Relaxed structures from a DFT study of the aqueous oxidation of the Si-H bond of Si(SiH3)3-H (a cluster model of silicon) by peracetic acid; 3 further explicit waters, one-step oxidation

They can include metastable forms and fragments. Learned potentials proposed many of the starting structures.

The reactants' complex (2 C, 20 H, 6 O and 4 Si atoms, singlet), relaxed in B3LYP-D4 in a continuum of water:
32
pbc="F F F"
Si -0.497 -2.968 2.13
Si 0.294 -1.595 0.4
Si 0.932 -2.911 -1.434
Si 2.125 -0.348 1.169
H -0.797 -0.677 -0.018
O -1.977 2.441 -1.004
O -2.351 1.736 0.182
C -1.42 1.805 1.158
C -1.913 1.134 2.403
O -0.347 2.359 1.029
O 1.221 3.134 -1.15
O 1.299 0.975 -2.813
O -1.352 0.504 -2.633
H -0.875 -2.157 3.317
H -1.689 -3.742 1.691
H 0.562 -3.929 2.536
H 1.572 -2.079 -2.488
H -0.244 -3.6 -2.028
H 1.91 -3.941 -0.995
H 3.251 -1.273 1.467
H 2.581 0.626 0.145
H 1.788 0.388 2.415
H -1.758 1.679 -1.642
H -2.751 0.456 2.198
H -1.078 0.591 2.866
H -2.246 1.919 3.101
H 0.605 2.886 -0.426
H 2.062 3.323 -0.706
H 1.843 0.28 -2.412
H 1.353 1.743 -2.188
H -1.734 0.634 -3.515
H -0.369 0.608 -2.751

The products' complex (2 C, 20 H, 6 O and 4 Si atoms, singlet), relaxed in B3LYP-D4 in a continuum of water:
32
pbc="F F F"
Si 0.371 0.913 -1.894
Si -1.296 1.534 -0.345
Si -3.198 0.193 -0.655
Si -1.834 3.795 -0.726
H 0.137 1.626 1.465
O -0.786 1.311 1.234
O 2.088 -2.072 0.074
C 1.114 -2.68 -0.373
C 1.18 -3.534 -1.605
O -0.077 -2.65 0.188
O 2.361 -0.655 2.384
O -0.365 -1.185 2.305
O 1.712 1.951 1.877
H 0.101 1.586 -3.194
H 1.711 1.343 -1.413
H 0.405 -0.552 -2.135
H -3.662 0.337 -2.061
H -2.883 -1.238 -0.402
H -4.303 0.601 0.252
H -2.357 3.963 -2.109
H -2.87 4.268 0.231
H -0.632 4.659 -0.572
H 0.553 -1.038 2.619
H 1.042 -4.588 -1.313
H 0.36 -3.271 -2.289
H 2.148 -3.416 -2.105
H 2.329 -1.191 1.553
H 3.139 -0.958 2.876
H -0.126 -2.061 1.025
H -0.629 -0.302 1.951
H 2.061 1.042 2.052
H 2.206 2.269 1.106
